Relaxed structures: amorphous Si63Mg30B7 oxide

A learned potential made each cell by melting and quenching, and DFT then relaxed it at 0 K.

A cell of the glass, with its volume free (B4Mg11O63Si23), relaxed in r2SCAN+rVV10:
101
Lattice="10.9685 0 0 0 10.9685 0 0 0 10.9685" pbc="T T T"
O 1.199 5.663 0.429
O 3.228 4.039 0.537
Si 10.526 5.889 0.605
O 5.693 3.115 0.69
O 8.423 9.191 0.676
O 0.822 1.405 0.879
O 4.863 10.58 1.048
O 5.512 8.024 1.085
O 10.203 7.345 1.204
O 10.963 9.848 1.153
O 7.89 2.023 1.262
Si 5.088 6.516 1.316
Si 2.446 5.197 1.376
O 2.507 10.433 1.391
Si 9.767 8.852 1.532
Si 1.022 0.012 1.645
O 9.99 4.786 1.681
O 3.48 6.386 1.704
B 3.78 10.52 1.821
Mg 5.858 9.428 2.348
O 5.969 5.835 2.491
Si 7.72 1.387 2.719
O 1.832 4.58 2.736
O 7.325 10.752 2.769
Mg 6.182 4.014 3.136
O 9.373 9.061 3.091
O 0.823 0.288 3.212
O 4.071 10.323 3.211
O 9.23 1.401 3.329
Si 9.763 4.833 3.28
O 6.712 2.186 3.71
O 8.194 4.761 3.681
O 10.42 6.198 3.823
O 6.912 8.473 3.777
Si 8.048 9.627 3.829
Mg 7.146 6.535 3.991
O 2.186 2.392 4.141
O 10.385 3.578 4.15
Si 2.391 3.997 4.133
O 4.032 4.254 4.155
Si 1.365 1.068 4.485
Si 9.762 2.166 4.636
Si 3.857 10.429 4.838
O 6.245 5.039 5.105
O 0.204 8.328 5.22
O 8.212 10.435 5.19
O 2.326 0.035 5.272
Si 10.436 6.95 5.278
O 3.556 8.917 5.325
O 0.009 1.342 5.37
O 1.811 4.711 5.413
O 5.029 0.244 5.499
Si 4.68 5.035 5.464
Mg 6.762 0.971 5.575
Mg 7.87 4.071 5.658
O 4.089 6.491 5.677
O 8.768 6.939 5.675
O 8.6 2.2 5.787
Mg 1.334 9.394 6.279
O 0.07 5.956 6.415
Si 4.032 7.886 6.502
B 1.238 5.221 6.598
Mg 9.238 0.197 6.657
O 4.444 4.148 6.761
B 8.416 6.42 6.969
O 8.411 5.06 7.176
O 5.348 8.295 7.241
O 10.706 10.14 7.331
O 2.627 7.893 7.416
O 6.004 2.18 7.531
O 7.371 0.028 7.576
O 3.41 1.867 7.609
Si 4.569 2.978 7.8
O 1.745 4.992 7.785
Mg 7.041 8.864 7.875
O 8.074 7.197 8.01
O 2.612 10.284 8.01
Si 6.391 0.89 8.534
Si 3.363 0.612 8.643
Si 2.48 8.785 8.807
O 4.939 0.187 8.936
Si 10.744 9.914 8.933
Mg 8.375 5.37 9.153
O 0.905 8.766 9.241
O 4.61 3.556 9.295
Mg 0.785 4.787 9.378
O 9.278 9.43 9.426
O 0.087 0.374 9.598
O 0.619 2.979 9.721
O 6.953 9.318 9.789
O 7.011 1.42 9.909
O 3.535 8.552 9.913
O 2.581 1.098 9.953
O 10.069 5.677 10.059
Si 1.008 1.566 10.23
O 7.725 3.949 10.217
B 8.204 9.327 10.29
Mg 5.145 9.296 10.544
Si 4.693 4.093 10.804
Si 7.154 2.683 10.938
O 5.226 5.621 10.898

A cell of the glass, with its volume free (B2Mg12O63Si24), relaxed in r2SCAN+rVV10:
101
Lattice="10.9657 0 0 0 10.9657 0 0 0 10.9657" pbc="T T T"
O 1.126 0.096 0.06
O 8.481 1.397 0.393
Mg 7.632 10.669 0.74
Si 10.66 6.377 0.808
O 3.054 4.207 0.94
B 9.129 2.24 1.061
O 3.537 0.529 1.205
O 9.124 6.087 1.218
O 0.301 7.845 1.198
Si 5.1 0.973 1.252
Si 1.991 0.148 1.427
O 4.136 7.188 1.415
O 0.637 5.308 1.537
O 5.086 2.571 1.619
Mg 2.431 6.145 1.574
O 9.757 3.082 1.74
O 8.889 9.686 1.692
O 6.62 6.432 1.759
O 6.189 0.172 2.13
O 1.965 9.636 2.081
Si 3.997 3.624 2.171
Si 8.085 6.264 2.438
O 1.315 1.147 2.505
Si 5.154 6.528 2.457
Si 0.914 8.523 2.531
O 4.643 4.993 2.767
Mg 10.604 4.26 2.992
Si 9.104 9.087 3.11
O 1.842 7.321 3.192
O 3.028 2.938 3.256
O 8.462 7.586 3.256
O 8.112 4.963 3.423
O 10.706 9.007 3.513
Si 1.737 2.082 3.763
O 5.237 7.398 3.825
Mg 6.298 10.642 4.04
O 4.385 10.671 4.149
O 10.835 5.817 4.199
O 0.499 2.948 4.292
O 8.316 9.915 4.315
Si 1.353 6.377 4.478
O 2.417 5.288 4.852
O 8.499 1.895 4.984
Si 7.638 4.715 5.014
O 2.247 1.145 5.057
O 6.656 3.405 5.168
B 7.266 2.159 5.29
Si 5.854 7.354 5.327
Si 3.349 10.875 5.279
O 6.803 6.056 5.398
O 6.537 8.837 5.632
O 6.385 1.053 5.742
O 1.087 7.39 5.732
Mg 10.035 2.776 5.8
Si 8.179 9.153 5.816
O 2.502 9.595 5.781
O 8.987 4.549 5.868
Mg 9.977 6.287 5.956
O 8.932 7.819 6
O 4.715 7.243 6.459
O 0.007 9.585 6.543
Mg 2.106 4.613 6.617
Si 1.347 8.74 6.551
O 4.055 0.295 6.761
O 10.611 1.154 6.773
O 8.538 10.288 6.941
Mg 1.618 1.761 6.98
Si 5.56 0.882 7.147
O 3.172 3.059 7.128
O 0.55 3.469 7.317
Si 10.086 10.707 7.299
O 5.209 4.825 7.466
O 10.8 6.189 7.737
Si 4.488 6.266 7.741
O 2.909 5.92 7.851
O 5.515 2.263 7.959
Si 4.452 3.487 7.995
O 1.905 8.517 8.058
O 6.027 10.724 8.218
Mg 3.09 10.066 8.252
O 1.874 0.556 8.529
Mg 1.413 6.762 8.844
Si 0.163 3.471 8.908
Si 9.745 5.887 8.933
O 8.326 6.53 8.925
O 10.381 10.577 8.925
O 5.144 6.986 9.057
O 9.753 4.268 9.189
Mg 6.958 7.582 9.497
Si 0.609 0.542 9.551
O 0.015 2.043 9.627
O 4.039 3.847 9.557
O 1.417 4.183 9.675
O 4.188 9.57 9.765
Si 5.635 10.312 9.753
O 10.73 6.488 10.158
Si 2.829 4.603 10.309
O 6.776 9.329 10.346
O 2.655 6.245 10.457
Mg 4.043 7.713 10.505
O 5.646 0.692 10.682

A cell of the glass, with its volume free (B4Mg11O63Si23), relaxed in r2SCAN+rVV10:
101
Lattice="11.0653 0 0 0 11.0653 0 0 0 11.0653" pbc="T T T"
O 8.374 0.351 0.179
O 8.001 6.521 0.154
Mg 3.502 6.863 0.208
O 5.668 6.92 0.404
O 5.177 1.963 0.606
O 2.444 5.364 0.642
O 10.422 5.471 0.597
O 1.638 10.885 0.965
Mg 0.513 1.437 1.249
O 1.222 3.253 1.203
Si 9.14 6.268 1.275
O 9.699 7.729 1.724
Si 8.369 0.452 1.796
B 1.522 9.808 1.771
Mg 1.006 5.048 2.045
Si 5.635 6.564 2.049
O 2.719 9.151 2.012
Si 5.652 1.595 2.095
O 7.295 1.756 2.147
O 5.587 4.93 2.113
O 9.732 1.284 2.232
O 4.068 7.068 2.214
B 10.942 7.993 2.215
O 0.316 9.299 2.205
O 5.212 0.103 2.481
O 8.742 5.288 2.465
O 0.666 6.931 2.629
O 8.167 10.277 2.713
Mg 8.373 3.421 2.889
O 6.677 7.195 3.01
O 5.049 2.629 3.176
Si 3.411 8.23 3.178
O 0.787 1.432 3.397
Si 5.538 4.129 3.545
Si 10.3 1.428 3.833
O 1.85 5.266 3.832
O 4.609 9.02 3.869
B 1.283 6.736 4.014
Si 4.901 10.609 4.02
Mg 7.92 6.232 4.078
O 7.006 4.164 4.195
O 2.365 7.644 4.215
O 9.59 2.816 4.274
O 4.422 4.831 4.456
Mg 8.668 9.757 4.515
O 3.667 0.289 4.637
Mg 2.09 1.247 4.727
O 9.913 0.29 4.925
O 9.024 7.869 4.893
O 6.31 10.73 4.866
Si 2.895 4.739 4.954
O 0.336 6.712 5.003
O 2.627 3.17 5.415
O 9.019 5.415 5.488
Si 9.932 6.735 5.648
Mg 8.361 3.551 5.747
O 7.463 1.784 6.107
Si 6.868 0.348 6.241
O 2.809 5.689 6.258
O 0.939 1.686 6.547
O 8.047 10.277 6.668
Mg 10.032 1.284 6.765
Si 2.222 2.55 6.947
O 10.283 6.931 7.216
O 5.664 0.13 7.366
O 3.354 1.463 7.354
O 9.485 3.049 7.366
Si 3.2 5.215 7.746
O 4.801 4.966 7.834
O 4.072 8.358 7.82
O 2.387 3.814 7.923
O 7.263 4.188 8.104
O 1.355 8.425 8.083
Si 4.536 0.907 8.278
Si 10.904 7.886 8.327
Si 8.507 9.965 8.269
O 9.891 9.135 8.404
Mg 5.454 9.425 8.506
O 9.081 0.417 8.644
Si 8.728 3.64 8.633
Si 2.811 7.967 8.674
Si 6.056 4.953 8.842
O 2.791 6.296 8.875
O 5.23 2.143 9.039
O 7.266 9.391 9.042
O 9.446 4.951 9.245
O 6.529 6.437 9.331
O 4.15 10.844 9.36
O 11.011 6.991 9.688
O 8.477 2.602 9.861
O 0.872 4.378 9.881
Si 10.736 5.434 10.041
Si 9.262 1.181 10.124
O 5.598 4.285 10.28
O 2.948 8.419 10.26
Si 4.8 2.878 10.407
O 3.197 3.095 10.434
O 10.76 1.352 10.552
B 6.778 6.651 10.661
Mg 3.014 10.277 10.792
Si 1.967 3.97 11.028

A cell of the glass, with its volume free (B2Mg12O63Si24), relaxed in r2SCAN+rVV10:
101
Lattice="11.1451 0 0 0 11.1451 0 0 0 11.1451" pbc="T T T"
Mg 3.63 2.965 0.177
O 8.124 9.787 0.442
O 4.973 1.517 0.601
Si 8.076 0.266 0.709
O 0.526 10.431 0.982
Si 2.133 10.674 1.051
O 0.589 4.566 1.265
O 9.462 0.617 1.477
Mg 6.402 9.195 1.566
O 6.857 0.294 1.819
O 2.207 0.934 1.837
O 2.911 9.523 1.918
O 7.318 7.607 1.951
Si 5.698 1.456 2.051
Si 10.546 10.721 2.13
O 3.421 3.156 2.259
O 10.628 6.675 2.534
O 9.87 9.298 2.471
O 6.324 2.757 2.731
Si 0.093 5.174 2.658
O 6.194 5.348 2.8
Si 3.028 1.751 2.933
O 3.083 7.052 3.032
O 4.499 0.953 3.149
O 10.141 4.054 3.206
Mg 4.799 4.189 3.188
Si 7.073 6.646 3.171
Si 2.563 8.567 3.186
Si 10.568 8.091 3.344
Mg 7.68 4.071 3.427
O 5.696 9.538 3.375
O 0.005 0.217 3.496
O 0.979 8.625 3.464
O 1.357 5.193 3.646
O 8.285 5.886 3.964
Si 2.662 5.944 4.236
O 2.173 1.559 4.305
B 6.18 8.876 4.444
O 6.544 7.573 4.501
O 3.822 4.963 4.594
O 3.301 9.175 4.58
Si 0.681 1.036 4.723
Mg 4.722 10.788 4.672
Si 10.069 3.628 4.797
O 9.839 8.086 4.762
O 10.896 2.275 5.071
O 8.51 3.381 5.157
O 2.212 6.97 5.469
O 10.804 4.848 5.578
O 6.178 9.706 5.613
Mg 8.499 6.809 5.661
Si 2.999 8.285 5.973
O 0.684 0.076 6.061
O 4.338 0.653 6.19
Mg 9.531 9.378 6.172
O 4.286 7.808 6.836
O 7.955 8.266 6.782
O 2.262 9.335 6.919
Mg 7.883 3.788 7.031
Si 7.086 9.576 7.005
O 8.229 10.757 7.121
Si 10.504 5.109 7.153
O 8.933 5.493 7.168
O 10.695 8.71 7.42
Si 1.507 10.656 7.365
Si 3.972 1.299 7.571
O 3.631 2.893 7.585
O 6.162 3.574 7.77
O 10.736 3.642 7.825
O 0.423 6.118 7.796
O 4.184 5.384 7.864
O 2.445 0.693 7.999
Si 4.097 6.925 8.204
Si 4.676 3.92 8.298
O 6.145 9.589 8.335
O 8.458 2.631 8.606
Mg 8.843 0.499 8.787
O 4.991 1.024 8.826
O 2.628 7.24 8.806
O 0.749 10.354 8.807
Si 10.876 9.052 8.928
Si 10.016 2.861 9.046
Si 1.178 6.609 9.132
O 10.596 1.37 9.218
O 5.231 7.316 9.285
Mg 6.473 2.352 9.424
Si 6.103 8.614 9.646
O 9.556 9.676 9.733
Mg 1.332 1.011 9.76
O 0.319 7.828 9.816
O 4.789 3.646 9.906
O 7.667 8.181 9.937
O 1.353 5.357 10.119
Mg 4.636 0.014 10.431
O 10.348 3.738 10.381
B 8.485 9.132 10.437
O 7.707 0.968 10.465
O 1.727 2.805 10.685
O 2.709 10.965 10.737
Si 0.723 4.072 10.891
O 5.514 9.465 10.893
